Relaxed point defects in ZnAlON (Pca21)

Each is one defect in a periodic cell, named by the atoms that it adds and removes. Nearby atoms may have rearranged, and its site needn't be the most stable one. Unless it was free, the lattice is the bulk crystal's, which may come from another functional.

Zn in place of one N atom (Al16N15O16Zn17, charge +1), loosely relaxed in r2SCAN+rVV10:
64
Lattice="-5.4662 -6.2967 5.0872 5.4662 -6.2967 5.0872 -5.4662 6.2967 5.0872" pbc="T T T"
O 0.368 -2.294 2.062
Al -0.45 -0.814 2.639
N -3.271 0.669 4.391
N -0.503 -0.697 4.485
O -0.359 -4.045 4.581
O -3.069 -2.297 4.556
Al 0.485 -5.576 5.081
Zn -2.306 -4.03 5.114
Zn 3.134 -4.039 5.093
Zn -5.031 -2.28 5.081
Zn 0.456 -2.326 5.067
Al -2.285 -0.751 5.074
Al -4.999 0.731 5.077
Zn -2.411 2.253 5.102
Zn -5.049 4.02 5.115
Zn -5.295 -5.039 6.608
N 3.345 -6.929 6.948
N 0.528 -5.659 6.935
N -2.257 -0.712 6.922
N -4.938 0.731 6.938
N -2.166 -7.03 6.952
O 2.833 -3.95 7.042
O -2.397 -4.075 7.147
O 0.329 -2.336 7.069
O -5.035 -2.156 7.075
O 0.451 -8.544 7.202
O -2.419 2.261 7.158
Al -0.565 -0.894 7.55
Zn -3.148 -8.574 7.626
Zn 2.389 -8.541 7.626
Al 2.257 -5.529 7.614
Zn -0.388 -4.083 7.613
Zn -3.175 -2.305 7.647
Al -5.904 -0.702 7.608
Al -3.223 0.717 7.637
Zn -5.871 2.264 7.643
Al -0.441 -7.049 7.651
Al -3.145 -5.635 7.675
Zn -6.141 -3.653 8.117
N -0.547 -0.79 9.404
N -8.599 0.69 9.415
N -0.524 -7.002 9.498
N -3.281 -5.635 9.54
N -5.978 -0.715 9.479
N -3.248 0.664 9.492
O -3.079 -8.587 9.638
O -0.347 -4.029 9.643
O -8.575 -2.266 9.68
O -3.063 -2.277 9.691
O -0.28 -10.451 9.879
Zn -2.286 -4.031 10.111
Al -2.24 -7.081 10.163
Zn -4.967 -2.198 10.223
Al -7.702 -0.754 10.174
Al -2.229 -0.738 10.165
Al -4.984 -5.576 10.282
O -5.838 -3.99 10.258
N -2.166 -7.015 12.009
O -2.336 -3.987 12.144
N -4.911 -5.665 12.288
Zn -5.94 -3.943 12.377
Al -3.04 -5.546 12.644
Zn -3.202 -8.515 12.717
Al -4.94 -5.623 14.342

Zn in place of one N atom (Al16N15O16Zn17, charge +3), loosely relaxed in r2SCAN+rVV10:
64
Lattice="-5.4662 -6.2967 5.0872 5.4662 -6.2967 5.0872 -5.4662 6.2967 5.0872" pbc="T T T"
O 0.349 -2.249 2.077
Al -0.695 -1.064 2.857
N -3.264 0.68 4.423
O -0.368 -4.009 4.591
O -3.097 -2.266 4.598
N -0.532 -0.727 4.611
Zn -2.38 2.286 5.04
Al 0.475 -5.543 5.094
Zn -2.304 -3.996 5.125
Zn 3.164 -4.016 5.093
Zn -5.055 -2.237 5.086
Al -4.999 0.744 5.095
Zn -5.023 4.016 5.083
Zn 0.477 -2.341 5.183
Al -2.324 -0.733 5.179
Zn -5.073 -5.978 6.235
N -2.249 -6.954 6.96
N 3.275 -6.998 6.994
N 0.543 -5.583 6.955
N -2.228 -0.694 7.026
N -4.937 0.656 6.957
O 0.371 -8.5 7.059
O 3.174 -4.055 7.147
O -5.098 -2.341 7.137
O -2.477 2.295 7.082
O -2.356 -4.004 7.167
O 0.402 -2.294 7.203
Al -0.465 -6.994 7.621
Al -5.913 -0.778 7.637
Al -0.518 -0.843 7.615
Zn 2.248 -8.586 7.651
Zn -3.159 -8.544 7.673
Al 2.263 -5.549 7.653
Zn -5.852 -4.065 7.706
Zn -0.383 -4.041 7.671
Zn -3.174 -2.275 7.668
Al -3.23 0.746 7.666
Zn -5.84 2.22 7.655
Al -3.045 -5.513 7.783
O -0.403 -10.209 9.512
N -0.535 -6.965 9.477
N -6 -0.673 9.497
N -8.711 0.738 9.474
N -3.251 0.711 9.527
N -3.273 -5.595 9.597
N -0.469 -0.587 9.576
O -3.097 -8.571 9.683
O -5.819 -4.042 9.739
O -0.353 -3.996 9.699
O -8.568 -2.241 9.682
O -3.054 -2.249 9.694
Zn -5.016 -2.229 10.111
Al -2.236 -7.066 10.186
Zn -2.285 -3.984 10.199
Al -7.725 -0.716 10.168
Al -2.266 -0.706 10.201
Al -4.996 -5.558 10.273
N -2.171 -7.037 12.035
N -4.942 -5.556 12.229
O -2.324 -3.983 12.22
Zn -6.06 -3.818 12.423
Zn -3.095 -8.601 12.74
Al -3.026 -5.558 12.653
Al -5.001 -5.341 14.127

Zn in place of one N atom (Al16N15O16Zn17, charge -1), loosely relaxed in r2SCAN+rVV10:
64
Lattice="-5.4662 -6.2967 5.0872 5.4662 -6.2967 5.0872 -5.4662 6.2967 5.0872" pbc="T T T"
O 0.371 -2.35 2.068
Al -0.396 -0.857 2.701
N -3.265 0.641 4.402
N -0.526 -0.779 4.534
O -0.377 -4.054 4.608
O -3.089 -2.312 4.583
Al 0.5 -5.56 5.107
Zn -2.356 -4.068 5.12
Zn -5.087 -2.397 5.114
Zn 0.488 -2.356 5.114
Al -2.293 -0.782 5.109
Al -4.99 0.71 5.092
Zn -2.422 2.249 5.089
Zn -5.055 4.057 5.117
Zn 3.343 -4.068 5.161
Zn -5.305 -5.15 6.765
N -2.151 -7.046 6.956
N 3.384 -6.937 6.969
N 0.534 -5.64 6.961
N -2.26 -0.709 6.953
N -4.936 0.731 6.953
O 0.503 -8.486 7.087
O 2.805 -3.918 7.124
O 0.292 -2.341 7.104
O -5.041 -2.125 7.131
O -2.456 2.247 7.085
O -2.42 -4.118 7.162
Al -0.517 -0.807 7.527
Zn 2.384 -8.539 7.647
Al 2.274 -5.539 7.629
Zn -0.422 -4.084 7.643
Zn -3.154 -2.321 7.647
Al -5.916 -0.673 7.632
Zn -3.12 -8.608 7.654
Al -0.422 -7.065 7.65
Al -3.195 -5.697 7.708
Al -3.217 0.731 7.658
Zn -5.903 2.239 7.67
Zn -6.18 -3.619 8.025
O -0.386 -10.209 9.184
N -0.522 -0.756 9.369
N -8.647 0.672 9.378
N -0.5 -7.023 9.508
N -5.983 -0.677 9.492
N -3.231 0.696 9.526
Al 0.449 -11.771 9.621
N -3.219 -5.639 9.566
O -3.056 -8.614 9.675
O -0.324 -4.032 9.672
O -8.572 -2.259 9.683
O -3.022 -2.262 9.692
O -5.859 -3.953 10.129
Zn -2.274 -4.028 10.145
Al -2.218 -7.095 10.182
Al -4.991 -5.578 10.157
Zn -4.947 -2.178 10.177
Al -7.719 -0.735 10.172
Al -2.182 -0.709 10.173
N -2.163 -7.012 12.027
N -4.899 -5.695 12.062
O -2.354 -3.998 12.173
Zn -5.893 -3.966 12.325
Al -3.141 -5.563 12.619
Zn -3.257 -8.47 12.729

Zn in place of one N atom (Al16N15O16Zn17, charge -3), loosely relaxed in r2SCAN+rVV10:
64
Lattice="-5.4662 -6.2967 5.0872 5.4662 -6.2967 5.0872 -5.4662 6.2967 5.0872" pbc="T T T"
O 0.356 -2.253 2.053
Al -0.44 -0.644 2.498
N -0.521 -0.709 4.389
N -3.256 0.626 4.397
O -3.066 -2.317 4.53
O -0.32 -4.025 4.604
Zn 0.437 -2.299 5.017
Al -2.262 -0.807 5.05
Al 0.477 -5.526 5.122
Al -4.969 0.663 5.12
Zn -2.436 2.24 5.087
Zn -5.055 4.069 5.127
Zn 3.29 -4.094 5.16
Zn -5.107 -2.557 5.248
Zn -2.986 -4.111 5.444
Zn -4.917 -4.979 6.782
N 3.278 -7.029 6.927
N -2.271 -0.722 6.904
N -2.119 -7.025 6.996
N 0.57 -5.694 6.97
O 0.399 -2.259 7.035
N -4.957 0.764 6.974
O 0.457 -8.558 7.066
O 2.765 -3.947 7.149
O -2.496 2.262 7.077
O -5.104 -2.062 7.301
O -2.008 -4.006 7.434
Al -0.521 -0.799 7.476
Zn 2.359 -8.608 7.639
Al 2.287 -5.605 7.622
Zn -3.178 -2.396 7.599
Al -3.229 0.716 7.641
Zn -3.151 -8.558 7.65
Al -0.39 -7.111 7.67
Zn -0.124 -4.025 7.666
Al -5.955 -0.605 7.697
Zn -5.91 2.314 7.719
Al -2.957 -5.516 7.765
Zn -6.224 -3.7 7.925
O -0.485 -10.341 9.167
N -0.592 -0.823 9.317
N -8.737 0.599 9.315
N -0.449 -7.108 9.543
N -6.026 -0.621 9.544
N -3.257 0.669 9.506
N -3.146 -5.654 9.608
Al 0.362 -11.87 9.718
O -3.052 -8.618 9.67
O -0.232 -4.049 9.721
O -8.56 -2.253 9.713
O -3.081 -2.288 9.682
O -5.893 -3.949 10.028
Al -4.963 -5.551 10.052
Zn -2.212 -4.003 10.11
Zn -5.002 -2.174 10.133
Al -2.185 -7.125 10.195
Al -2.246 -0.755 10.152
Al -7.749 -0.69 10.207
N -2.159 -7.002 12.028
N -4.926 -5.692 11.951
O -2.347 -4.031 12.145
Zn -5.922 -4.017 12.317
Al -3.188 -5.568 12.58
Zn -3.202 -8.45 12.759

Zn in place of one N atom (Al16N15O16Zn17, charge -2, atomic moments summing to 0.6 μB), loosely relaxed in r2SCAN+rVV10:
64
Lattice="-5.4662 -6.2967 5.0872 5.4662 -6.2967 5.0872 -5.4662 6.2967 5.0872" pbc="T T T"
O 0.345 -2.255 2.06
Al -0.437 -0.666 2.571
N -0.52 -0.713 4.443
N -3.261 0.64 4.398
O -3.07 -2.301 4.546
O -0.353 -4.04 4.618
Zn 0.418 -2.322 5.049
Al 0.471 -5.542 5.118
Zn 3.235 -4.062 5.129
Al -2.27 -0.788 5.07
Al -4.979 0.677 5.109
Zn -2.425 2.245 5.087
Zn -5.062 4.064 5.129
Zn -5.084 -2.524 5.235
Zn -2.878 -4.108 5.386
Zn -4.934 -4.987 6.751
N 3.301 -6.993 6.94
N -2.259 -0.707 6.925
N -2.109 -7.058 6.978
N 0.555 -5.693 6.969
N -4.957 0.757 6.968
O 0.478 -8.564 7.076
O 2.753 -3.935 7.111
O 0.356 -2.272 7.072
O -2.479 2.263 7.077
O -2.122 -4.042 7.347
O -5.071 -2.102 7.283
Al -0.52 -0.79 7.516
Zn -3.168 -8.571 7.638
Zn 2.386 -8.585 7.643
Al 2.275 -5.583 7.622
Zn -0.211 -4.048 7.644
Zn -3.151 -2.349 7.63
Al -3.231 0.726 7.643
Al -0.386 -7.119 7.668
Al -2.988 -5.603 7.743
Al -5.937 -0.638 7.679
Zn -5.905 2.301 7.725
Zn -6.26 -3.727 7.914
O -0.502 -10.318 9.212
N -8.666 0.603 9.305
N -0.557 -0.764 9.368
N -0.458 -7.099 9.537
N -6.003 -0.656 9.529
N -3.261 0.673 9.507
Al 0.445 -11.813 9.621
N -3.178 -5.65 9.591
O -3.082 -8.601 9.657
O -0.266 -4.043 9.693
O -8.571 -2.262 9.701
O -3.05 -2.28 9.684
O -5.871 -3.966 10.008
Al -4.97 -5.564 10.124
Zn -2.227 -4.014 10.119
Zn -4.981 -2.192 10.143
Al -2.195 -7.123 10.182
Al -7.724 -0.722 10.189
Al -2.232 -0.734 10.165
N -2.151 -7.021 12.013
N -4.914 -5.671 12.023
O -2.338 -4.017 12.14
Zn -5.93 -3.99 12.345
Al -3.142 -5.567 12.573
Zn -3.227 -8.452 12.751

Al in place of one O atom (Al17N16O15Zn16, charge +1), loosely relaxed in r2SCAN+rVV10:
64
Lattice="-5.4662 -6.2967 5.0872 5.4662 -6.2967 5.0872 -5.4662 6.2967 5.0872" pbc="T T T"
O 0.37 -2.238 2.006
Al -0.465 -0.718 2.522
N -3.248 0.708 4.337
N -0.491 -0.632 4.381
O -0.339 -4.041 4.546
O -3.008 -2.248 4.545
Zn 3.007 -4.002 4.767
Al -4.924 -5.591 5.007
Al 0.475 -5.581 5.036
Al -2.216 -0.701 5.05
Al -4.979 0.792 5.033
Zn -2.289 -3.994 5.103
Zn 0.4 -2.253 5.053
Zn -5.034 4.027 5.056
Zn -2.37 2.231 5.15
Zn -4.889 -2.09 5.314
Al -6.098 -4.108 6.815
O 2.998 -4.144 6.813
N -2.198 -6.952 6.94
N 3.276 -7.01 6.896
N 0.494 -5.652 6.899
N -4.958 -5.578 6.904
N -2.157 -0.675 6.905
N -4.902 0.79 6.896
O -2.382 -3.975 7.119
O 0.411 -2.307 7.084
O -2.372 2.294 7.2
O 0.413 -8.546 7.321
Zn -3.376 -2.22 7.421
Al 2.23 -5.606 7.545
Al -5.865 -0.666 7.487
Zn -3.166 -8.516 7.58
Al -3.22 -5.506 7.612
Zn -0.423 -4.032 7.565
Al -0.445 -0.79 7.607
Al -3.183 0.71 7.585
Zn -5.873 2.322 7.599
Zn 2.415 -8.587 7.668
Al -0.49 -7.024 7.687
Zn -6.16 -2.818 8.702
N -5.946 -0.816 9.437
N -3.283 0.618 9.428
N -0.513 -6.958 9.531
N -3.257 -5.574 9.473
N -0.486 -0.689 9.461
N -8.652 0.711 9.482
O -3.119 -8.509 9.61
O -0.341 -3.992 9.605
O -3.049 -2.259 9.573
O -8.53 -2.276 9.659
O -0.389 -10.266 10.045
Al -2.258 -7.006 10.144
Zn -2.285 -4.002 10.1
Al -2.209 -0.745 10.108
Al -4.947 -5.549 10.226
Al -7.707 -0.734 10.17
O -5.764 -3.924 10.273
Zn -4.736 -2.103 10.503
N -2.161 -6.991 12.004
N -4.867 -5.68 12.103
O -2.346 -4.028 12.16
Zn -5.85 -4.04 12.471
Zn -3.093 -8.621 12.637
Al -3.139 -5.565 12.709

Al in place of one O atom (Al17N16O15Zn16, charge +3), loosely relaxed in r2SCAN+rVV10:
64
Lattice="-5.4662 -6.2967 5.0872 5.4662 -6.2967 5.0872 -5.4662 6.2967 5.0872" pbc="T T T"
O 0.353 -2.265 2.057
Al -0.458 -0.702 2.555
Zn 3.052 -4.165 4.239
N -0.469 -0.702 4.416
N -3.227 0.703 4.412
O -3.039 -2.284 4.537
O -0.32 -4.01 4.59
Al -2.209 -0.746 5.04
Zn -2.274 2.268 5.033
Al 0.456 -5.558 5.115
Al -5.042 -5.492 5.136
Zn -2.276 -4.038 5.062
Zn 0.437 -2.275 5.128
Al -4.973 0.776 5.05
Zn -5.163 4.069 5.116
Zn -4.809 -2.143 5.25
N -2.23 -0.765 6.903
N -4.999 0.67 6.909
N -2.161 -6.972 7.016
N 3.281 -6.961 6.951
N -4.916 -5.561 6.991
N 0.567 -5.595 6.973
O 0.403 -8.571 7.141
O -2.354 -4.021 7.099
O 3.145 -3.891 7.235
O 0.321 -2.27 7.153
O -2.376 2.227 7.219
Zn -3.185 -8.548 7.389
Al -3.277 0.604 7.521
Zn 2.379 -8.578 7.594
Al -3.177 -5.536 7.628
Al 2.313 -5.51 7.619
Zn -0.428 -4.042 7.623
Zn -3.168 -2.32 7.627
Al -0.519 -0.739 7.64
Al -0.411 -7.043 7.656
Al -5.969 -0.672 7.692
Zn -5.872 2.279 7.653
Zn -5.516 -3.861 7.751
N -3.364 0.543 9.396
N -0.483 -7.017 9.54
N -3.261 -5.538 9.492
N -6.04 -0.685 9.518
N -0.556 -0.616 9.499
N -8.765 0.7 9.507
O -5.791 -3.993 9.729
O -0.355 -4.001 9.66
O -3.096 -2.283 9.657
O -0.538 -10.156 9.929
O -2.901 -8.631 9.873
O -8.601 -2.263 9.855
Al -2.246 -6.896 10.078
Al -4.981 -5.56 10.179
Zn -2.289 -3.987 10.193
Zn -5.022 -2.22 10.197
Al -7.749 -0.699 10.238
Al -2.277 -0.743 10.179
Al -1.632 -9.036 11.186
N -2.191 -7.203 12
N -4.934 -5.643 12.047
O -2.351 -4.09 12.22
Zn -5.797 -4.006 12.575
Al -3.215 -5.589 12.733
Zn -3.38 -8.527 13.012

Al in place of one O atom (Al17N16O15Zn16, charge +5), loosely relaxed in r2SCAN+rVV10:
64
Lattice="-5.4662 -6.2967 5.0872 5.4662 -6.2967 5.0872 -5.4662 6.2967 5.0872" pbc="T T T"
O 0.372 -2.287 2.038
O -2.329 2.396 2.249
Al -0.446 -0.781 2.563
Zn 3.22 -4.199 4.16
N -0.471 -0.702 4.417
N -3.235 0.676 4.419
O -3.001 -2.309 4.496
O -0.323 -4.001 4.583
Zn -4.87 -2.195 4.601
Al -2.217 -0.765 5.043
Al -4.981 0.775 5.038
Al 0.496 -5.514 5.107
Zn -2.257 -4.029 5.087
Zn 0.43 -2.282 5.132
Zn -2.395 2.275 5.077
Zn -5.172 4.087 5.113
Al -5.029 -5.474 5.187
N 0.569 -5.569 6.947
N -2.207 -0.742 6.904
N -4.994 0.694 6.896
N -2.186 -6.956 7.018
N 3.3 -6.945 6.962
N -4.909 -5.61 7.023
O -2.344 -4.034 7.107
O 0.421 -8.538 7.166
O 0.324 -2.243 7.16
O -2.376 2.231 7.209
Zn -3.183 -8.533 7.425
Zn 2.447 -8.592 7.531
Al -3.284 0.596 7.526
Al -0.44 -6.981 7.589
Al 2.271 -5.55 7.639
Zn -0.393 -4.031 7.63
Al -3.18 -5.522 7.658
Zn -2.816 -2.323 7.748
Al -0.498 -0.701 7.655
Al -6.064 -0.456 7.747
Zn -5.839 2.313 7.667
Zn -5.95 -4.367 7.968
N -3.327 0.58 9.396
N -0.506 -6.96 9.466
N -3.255 -5.545 9.517
N -6.03 -0.663 9.534
N -0.547 -0.572 9.51
N -8.765 0.72 9.529
O -0.34 -3.984 9.653
O -3.062 -2.283 9.699
O -2.928 -8.663 9.816
O -5.83 -3.998 9.857
O -8.605 -2.24 9.875
Al -2.239 -6.93 10.036
Zn -4.986 -2.196 10.136
O -0.533 -10.058 10.219
Al -4.953 -5.605 10.205
Zn -2.254 -4.019 10.204
Al -2.264 -0.708 10.198
Al -7.758 -0.686 10.259
Al -1.801 -9.08 11.185
N -2.109 -7.328 11.969
N -4.921 -5.632 12.055
O -2.316 -4.11 12.22
Zn -5.837 -3.971 12.254
Al -3.266 -5.503 12.78
Zn -3.414 -8.468 13.069

Al in place of one O atom (Al17N16O15Zn16, charge -1), relaxed in r2SCAN+rVV10:
64
Lattice="-5.4662 -6.2967 5.0872 5.4662 -6.2967 5.0872 -5.4662 6.2967 5.0872" pbc="T T T"
O 0.364 -2.184 2.022
Al -0.419 -0.581 2.528
N -0.494 -0.638 4.385
N -3.281 0.667 4.397
O -0.303 -4.029 4.536
O -3.014 -2.251 4.463
Al -4.95 -5.493 5.004
Zn 0.378 -2.258 5.018
Al 0.491 -5.582 5.07
Zn -2.283 -3.978 5.057
Zn 3.194 -4.015 5.08
Zn -5.057 -2.255 5.123
Al -2.236 -0.745 5.055
Al -5.004 0.676 5.068
Zn -5.026 4.033 5.065
Zn -2.524 2.165 5.344
N -2.213 -7.019 6.922
N 0.501 -5.679 6.918
N -4.864 -5.41 6.903
N -2.171 -0.663 6.934
N -4.935 0.625 6.937
N 3.331 -6.868 6.979
O 2.698 -3.963 7.049
O 0.435 -8.566 7.054
O -2.181 -4.074 7.072
O 0.25 -2.259 7.082
Al -5.018 -3.491 7.165
O -2.468 2.274 7.265
Zn 2.367 -8.516 7.521
Al -0.461 -7.107 7.562
Al 2.198 -5.562 7.615
Al -3.112 -5.525 7.601
Zn -0.308 -4.068 7.63
Al -5.949 -0.845 7.576
Al -0.47 -0.7 7.639
Zn -5.826 2.274 7.594
Zn -3.173 -8.532 7.67
Zn -3.084 -2.266 7.685
Al -3.224 0.677 7.679
Zn -6.892 -3.239 8.417
N -0.542 -6.994 9.419
O -0.394 -10.353 9.488
N -3.262 -5.579 9.464
N -5.977 -0.688 9.455
N -0.459 -0.666 9.503
N -8.668 0.706 9.486
N -3.239 0.667 9.521
O -8.494 -2.31 9.605
O -3.114 -8.544 9.691
O -0.289 -4.037 9.683
Zn -4.876 -2.345 9.81
O -2.862 -2.258 9.867
Al -2.25 -7.012 10.123
O -6 -4.06 10.141
Al -7.695 -0.741 10.148
Al -4.983 -5.54 10.215
Zn -2.259 -4.053 10.167
Al -2.171 -0.678 10.226
N -2.198 -6.911 11.979
N -4.862 -5.65 12.068
O -2.303 -4.002 12.212
Zn -3.325 -8.399 12.454
Zn -5.851 -3.996 12.542
Al -3.152 -5.506 12.72

Al in place of one O atom (Al17N16O15Zn16, charge -3), loosely relaxed in r2SCAN+rVV10:
64
Lattice="-5.4662 -6.2967 5.0872 5.4662 -6.2967 5.0872 -5.4662 6.2967 5.0872" pbc="T T T"
O 0.247 -2.21 2.055
Al -0.441 -0.564 2.547
O -2.919 2.493 2.814
O -2.946 -2.299 4.404
N -0.512 -0.64 4.397
N -3.334 0.557 4.504
O -0.312 -4.036 4.576
Zn 3.197 -4.009 4.781
Zn -2.395 2.263 4.937
Al -4.94 -5.453 5.005
Al 0.502 -5.588 5.073
Zn -2.296 -4.001 5.076
Zn 0.394 -2.257 5.059
Al -2.242 -0.789 5.063
Al -5.044 0.625 5.116
Zn -5.011 -2.356 5.182
Zn -5.213 4.035 5.162
Al -7.197 -3.088 6.812
N 0.554 -5.651 6.929
N -4.846 -5.485 6.896
N -2.186 -0.679 6.922
O 0.456 -8.52 7.019
N -2.164 -6.947 6.983
N 3.309 -6.79 6.987
N -5.024 0.583 6.969
O -2.162 -4.071 7.086
O 0.202 -2.254 7.112
O -2.496 2.26 7.114
Zn -3.201 -8.536 7.446
Zn -5.071 -3.441 7.444
Zn 2.373 -8.518 7.469
Al -0.424 -7.09 7.596
Al -3.135 -5.492 7.63
Zn -0.304 -4.075 7.649
Zn -3.128 -2.27 7.598
Al -0.519 -0.686 7.643
Al -3.257 0.694 7.558
Zn -5.852 2.24 7.649
Al 2.191 -5.537 7.746
Al -5.904 -0.954 7.654
O -0.206 -10.342 9.272
O -3.262 -8.462 9.417
N -3.282 0.647 9.401
N -0.559 -7.047 9.455
N -3.246 -5.593 9.499
N -6.002 -0.681 9.503
N -0.495 -0.626 9.503
N -8.65 0.681 9.465
O -0.309 -4.072 9.699
Zn -4.944 -2.402 9.731
O -8.678 -2.162 9.933
O -2.866 -2.235 9.958
Al -2.3 -7.105 10.074
Zn -2.295 -4.04 10.145
Al -4.976 -5.565 10.213
O -5.928 -4.068 10.222
Al -7.68 -0.695 10.24
Al -2.214 -0.62 10.224
N -2.236 -7.195 12.004
N -4.823 -5.743 12.051
O -2.31 -4.084 12.196
Zn -5.837 -3.997 12.38
Al -3.128 -5.598 12.699
Zn -3.581 -8.245 13.094

Al in place of one O atom (Al17N16O15Zn16, charge +2, atomic moments summing to 0.6 μB), loosely relaxed in r2SCAN+rVV10:
64
Lattice="-5.4662 -6.2967 5.0872 5.4662 -6.2967 5.0872 -5.4662 6.2967 5.0872" pbc="T T T"
O 0.371 -2.245 2.002
Al -0.47 -0.74 2.532
N -0.509 -0.641 4.388
N -3.246 0.71 4.357
O -0.344 -4.043 4.55
O -3.028 -2.268 4.574
Zn 2.99 -3.993 4.805
Al -4.918 -5.63 5.004
Al -4.976 0.8 5.041
Zn -5.032 4.015 5.049
Al 0.483 -5.569 5.05
Zn -2.284 -4.024 5.1
Zn 0.394 -2.253 5.058
Zn -4.928 -2.145 5.109
Al -2.232 -0.707 5.062
Zn -2.328 2.263 5.088
Al -6.079 -4.17 6.782
N -2.196 -6.963 6.935
N 3.272 -7.007 6.908
N -4.957 -5.613 6.903
N 0.504 -5.649 6.91
O 3.054 -4.119 6.912
N -2.193 -0.694 6.92
N -4.909 0.795 6.903
O -2.387 -3.995 7.114
O 0.399 -2.304 7.083
O -2.373 2.292 7.167
O 0.395 -8.556 7.373
Zn -3.287 -2.248 7.503
Al -5.959 -0.534 7.537
Zn -3.166 -8.527 7.577
Al 2.234 -5.606 7.575
Al -3.219 -5.526 7.612
Zn -0.425 -4.03 7.573
Al -0.462 -0.789 7.599
Al -3.188 0.723 7.589
Zn -5.881 2.344 7.607
Zn 2.432 -8.59 7.681
Al -0.502 -7.008 7.696
Zn -5.779 -2.725 8.547
N -5.941 -0.811 9.444
N -3.274 0.631 9.441
N -0.529 -6.947 9.548
N -3.266 -5.58 9.471
N -0.494 -0.703 9.452
N -8.658 0.692 9.474
O -3.121 -8.515 9.619
O -0.354 -3.997 9.607
O -8.533 -2.283 9.631
O -3.067 -2.261 9.616
O -0.38 -10.28 10.048
Zn -2.292 -4.015 10.113
O -5.758 -3.893 10.119
Al -2.209 -0.743 10.122
Al -2.279 -7.006 10.153
Al -4.965 -5.539 10.196
Al -7.709 -0.759 10.164
Zn -4.743 -2.08 10.581
N -2.203 -6.987 12.016
N -4.911 -5.655 12.076
O -2.357 -4.031 12.169
Zn -5.884 -4.036 12.464
Zn -3.12 -8.607 12.666
Al -3.186 -5.551 12.703

Al in place of one O atom (Al17N16O15Zn16, charge +4, atomic moments summing to 0.5 μB), relaxed in r2SCAN+rVV10:
64
Lattice="-5.4662 -6.2967 5.0872 5.4662 -6.2967 5.0872 -5.4662 6.2967 5.0872" pbc="T T T"
O 0.355 -2.276 2.054
O -2.313 2.406 2.21
Al -0.455 -0.735 2.566
Zn 3.136 -4.168 4.219
N -0.468 -0.711 4.422
N -3.238 0.679 4.418
O -2.995 -2.304 4.503
O -0.318 -4.005 4.586
Zn -4.856 -2.186 4.699
Al -2.212 -0.76 5.046
Al 0.479 -5.531 5.111
Zn -2.261 -4.043 5.072
Zn 0.441 -2.284 5.136
Al -4.981 0.772 5.055
Zn -2.355 2.269 5.057
Zn -5.17 4.078 5.12
Al -5.034 -5.478 5.159
N -2.219 -0.751 6.908
N -4.996 0.674 6.911
N -2.184 -6.962 7.011
N 3.292 -6.948 6.957
N -4.918 -5.582 7.008
N 0.572 -5.575 6.961
O -2.35 -4.029 7.103
O 0.41 -8.548 7.178
O 0.316 -2.259 7.161
O -2.381 2.234 7.218
Zn -3.192 -8.538 7.407
Zn 2.434 -8.592 7.537
Al -3.279 0.604 7.531
Al -0.438 -6.996 7.607
Al -3.186 -5.527 7.641
Al 2.299 -5.525 7.632
Zn -0.409 -4.035 7.634
Zn -2.981 -2.324 7.698
Al -0.507 -0.722 7.653
Al -5.997 -0.601 7.721
Zn -5.862 2.286 7.66
Zn -5.749 -4.1 7.89
N -3.341 0.566 9.4
N -0.518 -6.969 9.493
N -3.266 -5.536 9.5
N -6.035 -0.668 9.537
N -0.551 -0.593 9.509
N -8.767 0.71 9.517
O -0.347 -3.994 9.663
O -3.078 -2.283 9.689
O -5.823 -4.002 9.848
O -2.894 -8.648 9.882
O -8.607 -2.252 9.861
O -0.53 -10.103 10.097
Al -2.263 -6.911 10.065
Al -4.969 -5.596 10.197
Zn -2.271 -4.007 10.2
Zn -5.002 -2.201 10.163
Al -7.758 -0.692 10.243
Al -2.268 -0.72 10.192
Al -1.655 -9.032 11.222
N -2.174 -7.227 11.999
N -4.918 -5.651 12.054
O -2.337 -4.105 12.217
Zn -5.827 -3.996 12.335
Al -3.22 -5.574 12.749
Zn -3.4 -8.509 13.032

Al in place of one O atom (Al17N16O15Zn16, charge -2, atomic moments summing to 0.6 μB), loosely relaxed in r2SCAN+rVV10:
64
Lattice="-5.4662 -6.2967 5.0872 5.4662 -6.2967 5.0872 -5.4662 6.2967 5.0872" pbc="T T T"
O 0.265 -2.216 2.067
Al -0.451 -0.578 2.54
O -2.959 -2.29 4.434
N -0.513 -0.646 4.39
N -3.313 0.595 4.479
O -0.322 -4.029 4.578
Zn 3.301 -4.007 4.737
Zn -2.361 2.269 4.915
Al -4.927 -5.485 5.014
Al 0.509 -5.56 5.087
Zn -2.299 -4.011 5.085
Zn 0.392 -2.256 5.056
Al -2.24 -0.766 5.063
Al -5.025 0.649 5.113
Zn -4.986 -2.357 5.173
Zn -5.194 4.027 5.177
Al -7.222 -2.963 6.825
N 0.53 -5.661 6.934
N -4.846 -5.501 6.905
N -2.21 -0.664 6.923
O 0.46 -8.535 7.021
N -2.166 -6.972 6.997
N 3.293 -6.824 6.963
N -5.013 0.604 6.974
O -2.204 -4.062 7.106
O 0.167 -2.258 7.096
O -2.454 2.268 7.125
Zn -3.199 -8.552 7.491
Zn 2.374 -8.526 7.519
Zn -5.144 -3.507 7.469
Zn -3.185 -2.271 7.513
Al -0.424 -7.099 7.606
Al -3.135 -5.516 7.632
Zn -0.325 -4.077 7.648
Al -0.541 -0.695 7.636
Al -3.249 0.721 7.573
Al 2.182 -5.538 7.717
O 2.468 -3.789 7.738
Al -5.876 -0.918 7.688
Zn -5.865 2.251 7.652
O -0.176 -10.357 9.289
N -3.259 0.694 9.433
O -3.213 -8.504 9.498
N -0.53 -7.046 9.47
N -3.235 -5.596 9.502
N -5.983 -0.667 9.523
N -0.495 -0.646 9.501
N -8.64 0.663 9.466
O -0.318 -4.063 9.701
O -2.929 -2.229 9.8
Zn -4.975 -2.359 9.871
O -8.649 -2.19 9.916
Al -2.273 -7.088 10.079
Zn -2.298 -4.014 10.133
Al -4.964 -5.585 10.208
O -5.89 -4.074 10.174
Al -7.671 -0.71 10.249
Al -2.225 -0.646 10.197
N -2.218 -7.225 12.02
N -4.823 -5.76 12.05
O -2.324 -4.078 12.183
Zn -5.822 -4.021 12.385
Al -3.126 -5.602 12.699
Zn -3.647 -8.236 13.119
